Relaxed surfaces of GaSi4NC4 (C2)

Miller indices refer to the conventional cell with roughly a = 15.8 Å, b = 4.4 Å, c = 6.2 Å, beta = 101.3°. A slab's termination, or an adsorbate's site, needn't be the most stable one. Unless it was free, the lattice is the bulk crystal's, which may come from another functional.

A (100) slab (16 C, 4 Ga, 4 N and 16 Si atoms), relaxed in r2SCAN:
40
Lattice="4.3817 0 0 0 6.1845 0 0 0 27.8841" pbc="T T F"
C 1.163 1.552 6.909
N 1.074 4.483 7.146
Ga 0.148 6.154 7.159
Si 0.249 3.003 7.26
Si 2.167 1.48 8.459
C 3.263 3.03 8.503
Si 2.167 4.559 8.531
C 3.17 6.098 8.564
C 1.059 1.467 10.067
Si 4.351 3.017 10.101
C 1.058 4.564 10.082
Si 4.343 6.107 10.071
Si 2.176 1.454 11.599
C 3.18 3.027 11.566
Si 2.158 4.576 11.6
C 3.288 6.097 11.632
Ga 4.375 2.956 13.139
N 1.089 4.625 13.07
C 1.194 1.39 13.18
Si 0.036 6.107 13.158
Si 2.227 1.4 14.726
Ga 2.184 4.552 14.745
C 3.385 6.117 14.704
N 3.28 2.882 14.814
C 1.098 1.41 16.252
Si 4.349 2.931 16.284
C 0.989 4.48 16.318
Si 4.366 6.053 16.285
Si 2.152 1.4 17.813
C 3.248 2.943 17.802
Si 2.16 4.49 17.783
C 3.25 6.04 17.817
C 0.979 1.409 19.32
Si 4.358 2.948 19.353
C 1.072 4.477 19.381
Si 4.358 6.028 19.425
Si 2.44 4.504 20.625
Ga 2.339 1.354 20.725
N 3.265 3.024 20.738
C 3.353 5.956 20.975

A (211) slab (56 C, 14 Ga, 14 N and 56 Si atoms), relaxed in r2SCAN with the first 60 atoms held:
140
Lattice="7.5794 0 0 2.4216 17.9071 0 0 0 23.3785" pbc="T T F"
C 0.562 3.093 10.141
Si 2.456 3.142 10.122
C 3.106 4.91 10.115
Si 4.996 4.904 10.107
Si 7.501 6.675 10.128
Ga 2.409 8.462 10.109
N 2.98 10.385 10.145
Si 7.468 12.075 10.143
C 5.604 12.153 10.086
Si 2.427 13.871 10.123
C 8.111 13.867 10.11
C 3.1 15.626 10.058
Si 4.953 15.623 10.126
N 5.615 17.315 10.133
C 5.615 1.247 10.232
Si 7.482 1.315 10.162
C 5.598 6.691 10.154
C 8.016 8.46 10.193
Ga 4.975 10.285 10.169
Si 7.431 17.396 10.177
C 3.127 2.298 11.63
C 8.202 5.772 11.602
Ga 2.498 0.431 11.713
N 0.502 0.531 11.689
Si 4.99 2.221 11.687
C 5.634 4.013 11.654
Si 7.529 4.016 11.668
Si 2.475 5.768 11.67
N 3.137 7.461 11.677
Si 4.954 7.542 11.721
Si 7.426 9.368 11.706
C 8.085 11.146 11.685
Si 2.4 11.194 11.666
C 3.05 12.963 11.659
Si 4.94 12.956 11.651
C 5.542 14.743 11.698
Si 7.445 14.728 11.672
Ga 2.353 16.514 11.653
C 7.961 16.513 11.738
C 5.559 9.3 11.776
C 8.147 13.824 13.146
C 5.608 1.291 13.229
Si 7.502 1.34 13.21
C 0.573 3.109 13.203
Si 2.463 3.102 13.195
C 3.064 4.889 13.242
Si 4.968 4.874 13.216
Ga 7.455 6.66 13.197
N 8.026 8.583 13.234
Si 4.935 10.273 13.231
C 3.071 10.351 13.174
C 5.578 12.066 13.198
Si 7.474 12.069 13.212
Si 2.42 13.821 13.215
N 3.082 15.513 13.221
Si 7.371 17.421 13.25
C 5.483 6.658 13.282
Ga 2.442 8.483 13.257
Si 4.898 15.594 13.265
C 5.503 17.352 13.32
C 5.689 17.398 6.896
N 5.765 1.134 7.036
C 3.132 4.813 7.044
C 5.645 6.666 7.044
C 8.175 13.986 6.982
C 0.578 3.01 7.062
C 8.11 8.433 7.132
C 2.955 10.246 7.09
N 5.559 12.128 7.121
C 3.12 15.672 7.059
Ga 4.814 10.443 7.203
Ga 7.429 12.25 7.212
Si 4.876 15.849 7.245
Si 7.411 1.429 7.33
Si 2.312 3.283 7.297
Si 4.876 5.09 7.269
Si 7.388 6.84 7.295
Si 2.284 8.647 7.304
Si 2.324 14.081 7.275
Si 7.391 17.544 7.279
Ga 2.48 0.402 8.474
C 5.685 4.049 8.529
Si 7.531 3.994 8.541
Si 2.489 5.788 8.512
C 8.191 5.752 8.545
C 3.162 7.528 8.458
Si 5.011 7.578 8.515
Si 2.374 11.166 8.543
Si 4.959 12.969 8.524
C 5.614 14.743 8.54
Si 7.499 14.748 8.501
Si 2.42 16.517 8.547
C 0.523 0.387 8.647
Ga 5.01 2.228 8.602
N 3.041 2.296 8.588
N 5.663 9.256 8.554
Si 7.47 9.351 8.593
C 3.067 12.931 8.553
C 8.113 16.526 8.628
C 8.099 11.093 8.667
C 0.604 0.451 14.743
C 5.668 3.943 14.712
C 8.128 11.138 14.75
Si 2.459 0.401 14.831
C 3.114 2.169 14.774
Si 4.997 2.209 14.807
Si 7.51 3.973 14.801
N 8.193 5.65 14.794
C 5.595 9.313 14.801
Si 7.474 9.372 14.821
Si 2.43 11.15 14.774
C 3.036 12.919 14.771
Si 4.922 12.928 14.81
C 5.442 14.695 14.836
Ga 7.392 14.726 14.764
N 7.976 16.601 14.803
Si 2.423 5.717 14.892
C 3.075 7.467 14.928
Si 4.943 7.527 14.86
Ga 2.365 16.526 14.907
Si 7.362 1.48 16.034
Si 4.858 10.438 16.05
Si 7.374 12.174 16.044
Si 2.292 3.238 16.069
Si 2.327 8.675 16.069
Si 2.283 13.939 16.1
Si 4.701 15.761 16.138
Si 7.223 17.62 16.066
Ga 4.827 4.99 16.163
Ga 7.416 6.845 16.175
C 3.11 10.268 16.242
C 5.622 1.248 16.286
C 0.533 3.051 16.272
N 5.581 6.7 16.254
C 8.167 8.57 16.286
C 5.633 12.031 16.276
N 8.197 13.64 16.31
C 5.499 17.35 16.325
C 2.949 4.824 16.392
C 2.979 15.496 16.508

A (31-1) slab (32 C, 8 Ga, 8 N and 32 Si atoms), relaxed in r2SCAN with the first 40 atoms held:
80
Lattice="7.5794 0 0 2.4574 8.9105 0 0 0 25.0039" pbc="T T F"
Si 5.045 0.443 10.131
C 0.643 2.206 10.141
Si 2.539 2.22 10.145
N 8.082 7.633 10.073
C 3.151 0.436 10.183
C 5.653 4.019 10.175
Si 7.556 3.99 10.176
Si 5.01 5.802 10.22
Ga 2.498 7.603 10.171
N 3.193 5.724 10.269
C 5.716 1.329 11.615
Si 7.579 1.34 11.711
C 3.162 3.097 11.698
Si 5.051 3.087 11.7
C 8.258 4.815 11.695
Si 2.531 4.873 11.732
Ga 7.511 6.641 11.721
Si 4.949 8.477 11.733
C 5.539 6.713 11.765
C 3.082 8.504 11.828
N 3.091 0.498 13.176
Si 2.511 2.219 13.234
C 5.689 3.982 13.244
Si 7.585 3.996 13.248
Ga 5.086 0.469 13.275
C 0.618 2.212 13.286
C 3.12 5.795 13.278
Si 5.023 5.766 13.279
Si 2.477 7.578 13.323
N 8.239 7.5 13.372
C 3.183 3.105 14.718
Si 7.538 1.342 14.836
Si 5.046 3.116 14.814
Si 2.518 4.863 14.803
C 8.208 4.873 14.801
C 5.725 6.591 14.798
Si 7.577 6.649 14.835
Ga 4.978 8.417 14.824
C 5.671 1.369 14.931
C 3.006 8.489 14.868
N 3.092 5.917 7.002
C 3.192 0.446 7.054
C 0.661 2.306 7.079
C 8.16 7.573 7.101
N 5.729 3.956 7.183
Si 4.94 0.263 7.291
Si 2.413 2.028 7.296
Ga 4.918 5.684 7.253
Si 2.34 7.399 7.297
Si 7.429 3.844 7.364
Si 7.6 1.337 8.546
C 3.148 8.509 8.475
C 5.722 1.347 8.564
C 3.231 3.071 8.553
Si 5.066 3.101 8.605
Ga 2.471 4.868 8.565
C 8.091 4.972 8.63
Si 7.483 6.718 8.591
Si 5.002 8.479 8.564
C 5.633 6.745 8.709
N 8.137 2.279 16.27
C 3.169 5.805 16.347
Ga 2.523 2.243 16.45
C 5.678 4 16.387
Si 7.553 3.971 16.379
Si 5.059 5.766 16.407
Si 2.516 7.579 16.45
C 8.203 7.598 16.412
N 3.271 0.399 16.489
Si 5.082 0.46 16.505
Si 4.89 2.961 17.735
Si 2.408 4.748 17.669
Si 7.447 6.458 17.653
Si 4.955 8.242 17.681
C 8.218 4.875 17.824
Ga 7.446 1.168 17.857
C 5.716 6.666 17.879
C 3.244 8.432 17.91
C 5.573 1.361 18.01
C 3.176 3.228 18.055
